Relaxed structures: Fm-3m Ir2P(111) on Pnma PdGe(111)

7 cells of Ir2P(111) on 2 of PdGe(111), with [1-21] along [1-10]; the film is strained by +2.4% and −0.7% in the plane and −1.0% along its normal. The learned potential PET-MAD placed the film on the substrate, for up to three pairs of terminations. DFT then relaxed up to 6 Å on each side of the interface, with the rest of the substrate held and the rest of the film rigid, and the same atoms of each slab alone.

The interface (40 Ge, 56 Ir, 28 P and 40 Pd atoms), relaxed in r2SCAN+rVV10:
164
Lattice="6.7545 0 0 3.0891 13.9608 0 0 0 38.4" pbc="T T F"
Pd 3.42 0.651 6.817
Pd 8.342 7.631 6.817
Ge 5.806 1.217 7.096
Ge 3.974 8.197 7.096
Ge 4.082 4.598 7.433
Ge 1.536 5.316 7.394
Ge 9.004 11.578 7.433
Ge 6.458 12.297 7.394
Pd 5.788 6.42 7.525
Pd 3.955 13.401 7.525
Pd 6.574 3.592 7.741
Pd 4.741 10.573 7.741
Ge 1.679 1.942 7.907
Ge 6.6 8.922 7.907
Pd 4.178 2.433 8.806
Pd 2.345 9.413 8.806
Pd 3.29 6.622 9.081
Pd 8.212 13.602 9.081
Ge 0.798 0.045 9.864
Ge 5.72 7.026 9.864
Pd 7.577 5.29 10.042
Pd 5.744 12.271 10.042
Ge 6.028 3.355 10.194
Ge 3.268 4.388 10.2
Ge 4.195 10.335 10.194
Ge 8.19 11.368 10.2
Pd 1.702 2.452 10.438
Pd 6.624 9.432 10.438
Ge 3.535 0.717 10.609
Ge 8.457 7.697 10.609
Pd 5.986 1.149 11.464
Pd 4.154 8.129 11.464
Pd 5.11 5.316 11.728
Pd 3.278 12.296 11.728
Ge 7.56 5.728 12.552
Ge 5.728 12.709 12.552
Pd 2.649 3.999 12.764
Pd 7.571 10.979 12.764
Ge 1.079 2.069 12.906
Ge 6.001 9.05 12.906
Ge 5.099 3.099 12.962
Ge 3.267 10.08 12.962
Pd 3.529 1.17 13.104
Pd 8.451 8.15 13.104
Ge 3.54 6.421 13.316
Ge 8.461 13.401 13.316
Pd 4.154 13.809 14.129
Pd 6.003 6.823 14.156
Pd 6.969 4.028 14.405
Pd 5.109 11.027 14.435
Ge 2.676 4.441 15.262
Ge 7.601 11.408 15.289
Pd 4.53 2.713 15.453
Pd 2.718 9.708 15.527
Ge 2.915 0.796 15.604
Ge 7.875 7.792 15.612
Ge 6.932 1.81 15.672
Ge 5.145 8.804 15.651
Pd 3.555 6.849 15.833
Pd 8.464 13.854 15.771
Ge 5.43 5.123 16.039
Ge 3.575 12.144 16.072
Pd 7.866 5.597 16.794
Pd 6.054 12.561 16.867
Pd 1.963 2.724 17.057
Pd 7.058 9.674 17.123
Ge 4.797 2.949 17.935
Pd 4.525 8.442 18.083
Ge 2.589 10.021 18.274
Ge 8.013 13.94 18.296
Ge 2.257 0.611 18.441
Pd 5.396 5.723 18.422
Ge 2.992 6.497 18.424
Pd 3.6 12.694 18.499
Ge 5.304 10.786 18.56
Ge 7.088 7.603 18.715
Pd 6.709 1.682 18.9
Ge 7.437 4.172 18.857
Pd 7.654 11.627 19.093
Pd 3.129 4.003 19.219
Ir 5.619 3.775 20.544
Ir 2.195 1.706 20.63
Ir 1.881 5.951 20.589
Ir 5.462 7.692 20.629
Ir 8.742 9.724 20.703
Ir 8.704 13.672 20.664
Ir 5.357 11.734 20.753
P 6.456 13.748 21.438
P 6.726 1.761 21.464
P 3.306 3.666 21.538
P 6.506 5.767 21.504
P 3.157 7.743 21.451
P 6.492 9.703 21.48
P 3.113 11.707 21.454
Ir 4.481 1.769 22.195
Ir 1.073 3.778 22.2
Ir 4.262 5.689 22.164
Ir 4.265 9.672 22.234
Ir 7.616 11.727 22.25
Ir 7.663 7.766 22.323
Ir 4.196 13.742 22.266
Ir 6.713 1.761 23.816
Ir 6.574 5.697 23.81
Ir 3.222 7.683 23.818
Ir 6.519 9.743 23.833
Ir 3.144 11.684 23.797
Ir 6.491 13.723 23.798
Ir 3.3 3.719 23.86
P 4.476 1.718 24.631
P 1.04 3.717 24.619
P 4.361 5.717 24.629
P 7.714 7.711 24.643
P 4.301 9.702 24.63
P 7.647 11.7 24.619
P 4.235 13.689 24.622
Ir 2.217 1.708 25.403
Ir 5.558 3.708 25.416
Ir 2.106 5.706 25.395
Ir 5.479 7.704 25.403
Ir 8.811 9.691 25.395
Ir 5.394 11.718 25.406
Ir 8.746 13.68 25.391
Ir 4.494 1.697 26.999
Ir 1.075 3.691 26.999
Ir 4.411 5.685 26.999
Ir 7.747 7.68 26.999
Ir 4.329 9.674 26.999
Ir 7.665 11.669 26.999
Ir 4.247 13.663 26.999
P 2.248 1.69 27.774
P 5.584 3.685 27.774
P 2.165 5.679 27.774
P 5.502 7.673 27.774
P 8.838 9.668 27.774
P 5.419 11.662 27.774
P 8.755 13.657 27.774
Ir 6.76 1.682 28.583
Ir 3.342 3.677 28.583
Ir 6.678 5.671 28.583
Ir 3.259 7.665 28.583
Ir 6.595 9.66 28.583
Ir 3.177 11.654 28.583
Ir 6.513 13.649 28.583
Ir 2.287 1.654 30.11
Ir 5.623 3.649 30.11
Ir 2.205 5.643 30.11
Ir 5.541 7.638 30.11
Ir 8.877 9.632 30.11
Ir 5.458 11.626 30.11
Ir 8.794 13.621 30.11
P 6.806 1.639 31.001
P 3.388 3.634 31.001
P 6.724 5.628 31.001
P 3.306 7.622 31.001
P 6.642 9.617 31.001
P 3.223 11.611 31.001
P 6.56 13.606 31.001
Ir 4.552 1.644 31.634
Ir 1.133 3.638 31.634
Ir 4.469 5.632 31.634
Ir 7.806 7.627 31.634
Ir 4.387 9.621 31.634
Ir 7.723 11.616 31.634
Ir 4.305 13.61 31.634

The strained slab of Fm-3m Ir2P(111) alone (56 Ir and 28 P atoms), relaxed in r2SCAN+rVV10:
84
Lattice="6.7545 0 0 3.0891 13.9608 0 0 0 24" pbc="T T F"
Ir 2.207 1.756 6.564
Ir 5.543 3.751 6.563
Ir 2.125 5.745 6.563
Ir 5.461 7.74 6.564
Ir 8.797 9.734 6.564
Ir 5.379 11.728 6.563
Ir 8.715 13.723 6.564
P 6.712 1.754 7.239
P 3.294 3.748 7.239
P 6.63 5.742 7.239
P 3.211 7.737 7.239
P 6.547 9.732 7.239
P 3.129 11.726 7.239
P 6.465 13.72 7.239
Ir 4.468 1.746 8.059
Ir 1.049 3.74 8.059
Ir 4.385 5.735 8.058
Ir 7.721 7.729 8.059
Ir 4.303 9.724 8.059
Ir 7.639 11.718 8.058
Ir 4.221 13.712 8.059
Ir 6.743 1.726 9.603
Ir 3.324 3.72 9.603
Ir 6.66 5.714 9.603
Ir 3.242 7.709 9.603
Ir 6.578 9.703 9.603
Ir 3.16 11.698 9.603
Ir 6.496 13.692 9.603
P 4.502 1.716 10.423
P 1.083 3.71 10.423
P 4.419 5.705 10.423
P 7.756 7.699 10.423
P 4.337 9.693 10.423
P 7.673 11.688 10.423
P 4.255 13.682 10.423
Ir 2.253 1.712 11.193
Ir 5.589 3.707 11.193
Ir 2.171 5.701 11.193
Ir 5.507 7.696 11.193
Ir 8.843 9.69 11.193
Ir 5.425 11.684 11.193
Ir 8.761 13.679 11.193
Ir 4.524 1.684 12.793
Ir 1.106 3.678 12.793
Ir 4.442 5.673 12.793
Ir 7.778 7.667 12.793
Ir 4.36 9.661 12.793
Ir 7.696 11.656 12.793
Ir 4.278 13.65 12.793
P 2.279 1.677 13.569
P 5.615 3.672 13.569
P 2.196 5.666 13.569
P 5.533 7.661 13.569
P 8.869 9.655 13.569
P 5.45 11.649 13.569
P 8.786 13.644 13.569
Ir 6.791 1.669 14.377
Ir 3.373 3.664 14.377
Ir 6.709 5.658 14.377
Ir 3.29 7.652 14.377
Ir 6.627 9.647 14.377
Ir 3.208 11.641 14.377
Ir 6.544 13.636 14.377
Ir 2.318 1.642 15.905
Ir 5.654 3.636 15.905
Ir 2.236 5.63 15.905
Ir 5.572 7.625 15.905
Ir 2.153 9.619 15.905
Ir 5.489 11.614 15.905
Ir 8.825 13.608 15.905
P 6.837 1.626 16.795
P 3.419 3.621 16.795
P 6.755 5.615 16.795
P 3.337 7.61 16.795
P 6.673 9.604 16.795
P 3.254 11.598 16.795
P 6.59 13.593 16.795
Ir 4.583 1.631 17.428
Ir 1.164 3.625 17.428
Ir 4.5 5.62 17.428
Ir 7.837 7.614 17.428
Ir 4.418 9.608 17.428
Ir 7.754 11.603 17.428
Ir 4.336 13.597 17.428

The interface (40 Ge, 56 Ir, 28 P and 40 Pd atoms), relaxed in r2SCAN+rVV10:
164
Lattice="6.7545 0 0 3.0891 13.9608 0 0 0 38.4" pbc="T T F"
Ge 4.109 2.55 6.877
Ge 2.276 9.53 6.877
Ge 2.284 5.892 7.05
Ge 6.405 6.793 7.148
Ge 7.206 12.873 7.05
Ge 4.573 13.774 7.148
Pd 5.858 0.725 7.211
Pd 4.025 7.706 7.211
Ge 6.736 3.201 7.513
Pd 4.837 4.901 7.456
Ge 4.903 10.182 7.513
Pd 3.004 11.881 7.456
Pd 2.326 3.682 8.347
Pd 7.247 10.662 8.347
Pd 3.274 0.93 8.697
Pd 8.196 7.91 8.697
Ge 5.751 1.35 9.53
Ge 3.918 8.331 9.53
Pd 5.753 6.567 9.741
Pd 3.92 13.547 9.741
Ge 4.182 4.626 9.827
Ge 1.458 5.665 9.815
Ge 9.104 11.606 9.827
Ge 6.38 12.646 9.815
Pd 6.636 3.753 10.101
Pd 4.803 10.734 10.101
Ge 1.711 2.023 10.233
Ge 6.633 9.003 10.233
Pd 4.153 2.427 11.119
Pd 2.321 9.407 11.119
Pd 3.268 6.602 11.382
Pd 8.19 13.582 11.382
Ge 0.806 0.04 12.201
Ge 5.728 7.021 12.201
Pd 7.571 5.291 12.413
Pd 5.738 12.271 12.413
Ge 6.001 3.362 12.555
Ge 3.267 4.392 12.611
Ge 4.168 10.342 12.555
Ge 8.188 11.372 12.611
Pd 1.696 2.462 12.753
Pd 6.618 9.443 12.753
Ge 3.54 0.733 12.966
Ge 1.707 7.713 12.966
Pd 5.99 1.145 13.789
Pd 4.157 8.126 13.789
Pd 5.117 5.325 14.068
Pd 3.274 12.323 14.105
Ge 7.556 5.716 14.902
Ge 5.727 12.714 14.94
Pd 2.653 4.018 15.034
Pd 7.568 10.978 15.15
Ge 1.085 2.056 15.277
Ge 5.111 3.118 15.328
Ge 3.273 10.097 15.272
Pd 8.478 8.141 15.418
Ge 6.003 9.019 15.351
Pd 3.548 1.192 15.451
Ge 8.477 13.407 15.733
Ge 3.691 6.511 15.753
Pd 6.092 6.788 16.563
Pd 4.172 13.833 16.591
Pd 6.968 3.965 16.718
Pd 5.126 10.999 16.75
Ge 2.854 4.61 17.453
Pd 2.821 9.68 17.688
Ge 8.104 7.55 17.831
Ge 7.451 11.38 17.807
Ge 2.999 0.944 17.932
Pd 4.658 2.806 17.866
Ge 6.926 1.842 18.21
Pd 8.403 13.884 18.225
Pd 3.73 6.948 18.324
Ge 3.355 12.018 18.382
Ge 5.076 8.996 18.545
Ge 5.389 5.045 18.745
Pd 7.813 5.422 18.933
Pd 5.651 12.762 18.895
Pd 2.209 2.947 19.117
Pd 7.406 9.304 19.205
Ir 3.584 0.979 20.427
Ir 6.589 3.163 20.423
Ir 3.321 5.186 20.525
Ir 3.273 9.007 20.468
Ir 6.6 7.128 20.616
Ir 3.187 13.025 20.593
Ir 6.564 11.152 20.803
P 5.705 1.122 21.336
P 2.19 3.239 21.447
P 2.129 7.122 21.355
P 8.842 11.068 21.373
P 5.428 13.159 21.359
P 5.484 5.129 21.454
P 5.444 9.121 21.459
Ir 1.205 1.219 22.021
Ir 4.413 3.111 22.093
Ir 7.757 5.108 22.113
Ir 4.38 7.122 22.206
Ir 7.746 9.091 22.165
Ir 4.274 11.068 22.192
Ir 7.702 13.127 22.213
Ir 5.675 1.208 23.693
Ir 2.098 7.107 23.727
Ir 8.777 11.107 23.746
Ir 5.342 13.158 23.688
Ir 2.191 3.149 23.767
Ir 5.522 5.118 23.762
Ir 5.463 9.129 23.775
P 1.118 1.163 24.529
P 4.452 3.139 24.532
P 7.776 5.152 24.548
P 7.699 9.132 24.548
P 7.614 13.138 24.538
P 4.344 7.142 24.561
P 4.261 11.145 24.551
Ir 3.376 1.158 25.3
Ir 6.692 3.172 25.334
Ir 3.269 5.158 25.326
Ir 6.6 7.144 25.324
Ir 3.183 9.131 25.318
Ir 6.506 11.168 25.314
Ir 3.095 13.142 25.306
Ir 1.078 1.192 26.916
Ir 4.414 3.186 26.916
Ir 7.75 5.18 26.916
Ir 4.332 7.175 26.916
Ir 7.668 9.169 26.916
Ir 4.249 11.164 26.916
Ir 7.586 13.158 26.916
P 3.324 1.198 27.691
P 6.66 3.192 27.691
P 3.241 5.187 27.691
P 6.577 7.181 27.691
P 3.159 9.175 27.691
P 6.495 11.17 27.691
P 3.077 13.164 27.691
Ir 5.566 1.206 28.499
Ir 2.147 3.2 28.499
Ir 5.484 5.195 28.499
Ir 2.065 7.189 28.499
Ir 5.401 9.184 28.499
Ir 8.737 11.178 28.499
Ir 5.319 13.172 28.499
Ir 3.285 1.234 30.027
Ir 6.621 3.228 30.027
Ir 3.202 5.223 30.027
Ir 6.538 7.217 30.027
Ir 3.12 9.211 30.027
Ir 6.456 11.206 30.027
Ir 3.038 13.2 30.027
P 5.519 1.249 30.918
P 2.101 3.243 30.918
P 5.437 5.238 30.918
P 2.019 7.232 30.918
P 5.355 9.226 30.918
P 8.691 11.221 30.918
P 5.273 13.215 30.918
Ir 1.02 1.244 31.551
Ir 4.356 3.239 31.551
Ir 7.692 5.233 31.551
Ir 4.274 7.228 31.551
Ir 7.61 9.222 31.551
Ir 4.191 11.216 31.551
Ir 7.527 13.211 31.551

The interface (40 Ge, 56 Ir, 28 P and 40 Pd atoms), relaxed in r2SCAN+rVV10:
164
Lattice="6.7545 0 0 3.0891 13.9608 0 0 0 38.4" pbc="T T F"
Pd 2.37 3.693 6.693
Pd 7.292 10.674 6.693
Pd 3.413 0.865 7.037
Pd 8.335 7.846 7.037
Ge 5.782 1.365 7.402
Ge 3.95 8.345 7.402
Ge 4.252 4.627 7.83
Ge 1.375 5.603 7.848
Ge 9.174 11.607 7.83
Ge 6.296 12.583 7.848
Pd 5.761 6.575 7.857
Pd 3.929 13.556 7.857
Pd 6.551 3.686 8.157
Pd 4.719 10.667 8.157
Ge 1.666 1.998 8.293
Ge 6.588 8.978 8.293
Pd 4.227 2.427 9.232
Pd 2.394 9.408 9.232
Pd 3.265 6.621 9.349
Pd 8.187 13.601 9.349
Ge 0.788 0.031 10.254
Ge 5.709 7.012 10.254
Pd 7.592 5.311 10.434
Pd 5.759 12.292 10.434
Ge 6.046 3.372 10.606
Ge 3.28 4.42 10.57
Ge 4.213 10.352 10.606
Ge 8.202 11.4 10.57
Pd 1.718 2.466 10.792
Pd 6.639 9.446 10.792
Ge 3.546 0.717 10.977
Ge 1.713 7.698 10.977
Pd 5.99 1.145 11.808
Pd 4.157 8.126 11.808
Pd 5.11 5.316 12.108
Pd 3.278 12.296 12.108
Ge 7.56 5.728 12.931
Ge 5.728 12.709 12.931
Pd 2.649 3.999 13.144
Pd 7.571 10.979 13.144
Ge 1.079 2.069 13.286
Ge 5.099 3.099 13.342
Ge 6.001 9.05 13.286
Ge 3.267 10.08 13.342
Pd 3.529 1.17 13.484
Pd 8.451 8.15 13.484
Ge 3.54 6.421 13.696
Ge 8.461 13.401 13.696
Pd 6.001 6.816 14.517
Pd 4.146 13.823 14.498
Pd 6.97 4.027 14.796
Pd 5.095 11.03 14.787
Ge 7.603 11.369 15.638
Ge 2.669 4.461 15.66
Ge 2.907 0.814 15.945
Pd 4.529 2.744 15.876
Ge 5.158 8.792 15.933
Pd 2.692 9.637 15.933
Ge 6.94 1.848 16.113
Ge 7.867 7.699 16.079
Pd 3.558 6.826 16.16
Pd 8.456 13.914 16.157
Ge 3.48 12.107 16.348
Ge 5.51 5.154 16.444
Pd 5.994 12.529 17.152
Pd 1.283 5.557 17.393
Pd 2.085 2.724 17.517
Pd 7.042 9.715 17.512
Pd 4.476 8.51 18.27
Ge 4.349 3.313 18.403
Ge 2.009 0.473 18.631
Ge 2.581 10.156 18.557
Ge 7.805 13.439 18.557
Pd 6.255 1.543 18.664
Pd 3.389 12.598 18.765
Pd 5.588 5.685 18.85
Ge 3.224 6.485 18.899
Ge 5.279 10.829 18.859
Ge 7.39 3.809 19.205
Ge 6.944 7.804 19.183
Ir 1.48 5.803 20.527
Ir 1.653 1.667 20.659
Ir 5.087 3.594 20.669
Ir 8.238 9.607 20.671
Ir 4.871 7.555 20.789
Ir 8.272 13.686 20.838
Ir 4.883 11.593 21.041
P 3.92 1.711 21.529
P 7.144 11.624 21.524
P 3.787 5.67 21.623
P 3.714 9.585 21.566
P 3.731 13.648 21.573
P 7.236 3.703 21.747
P 7.125 7.642 21.733
Ir 2.728 3.723 22.219
Ir 5.965 13.727 22.343
Ir 6.201 1.73 22.39
Ir 6.082 5.625 22.374
Ir 2.608 7.623 22.357
Ir 6.006 9.558 22.387
Ir 9.3 11.598 22.375
Ir 3.882 1.771 23.913
Ir 3.707 9.643 23.929
Ir 7.02 11.671 23.895
Ir 3.65 13.651 23.899
Ir 7.284 3.708 24.024
Ir 3.795 5.653 23.958
Ir 7.142 7.643 24.027
P 9.279 11.681 24.74
P 5.883 13.673 24.733
P 6.137 1.693 24.757
P 2.748 3.688 24.769
P 6.047 5.688 24.786
P 2.632 7.694 24.77
P 5.948 9.693 24.758
Ir 1.63 1.684 25.527
Ir 4.986 3.704 25.543
Ir 4.863 7.689 25.536
Ir 8.201 9.707 25.524
Ir 4.776 11.679 25.522
Ir 8.121 13.686 25.5
Ir 1.561 5.707 25.563
Ir 6.103 1.732 27.13
Ir 2.685 3.726 27.13
Ir 6.021 5.721 27.13
Ir 2.602 7.715 27.13
Ir 5.939 9.709 27.13
Ir 9.275 11.704 27.13
Ir 5.856 13.698 27.13
P 1.594 1.738 27.905
P 4.931 3.732 27.905
P 1.512 5.727 27.905
P 4.848 7.721 27.905
P 8.184 9.716 27.905
P 4.766 11.71 27.905
P 8.102 13.704 27.905
Ir 3.837 1.746 28.713
Ir 7.173 3.74 28.713
Ir 3.754 5.735 28.713
Ir 7.09 7.729 28.713
Ir 3.672 9.724 28.713
Ir 7.008 11.718 28.713
Ir 3.59 13.712 28.713
Ir 1.555 1.774 30.241
Ir 4.891 3.768 30.241
Ir 1.473 5.763 30.241
Ir 4.809 7.757 30.241
Ir 8.145 9.751 30.241
Ir 4.727 11.746 30.241
Ir 8.063 13.74 30.241
P 3.79 1.789 31.132
P 7.126 3.783 31.132
P 3.708 5.778 31.132
P 7.044 7.772 31.132
P 3.626 9.767 31.132
P 6.962 11.761 31.132
P 3.543 13.755 31.132
Ir 6.045 1.784 31.765
Ir 2.627 3.779 31.765
Ir 5.963 5.773 31.765
Ir 2.544 7.768 31.765
Ir 5.88 9.762 31.765
Ir 9.216 11.757 31.765
Ir 5.798 13.751 31.765
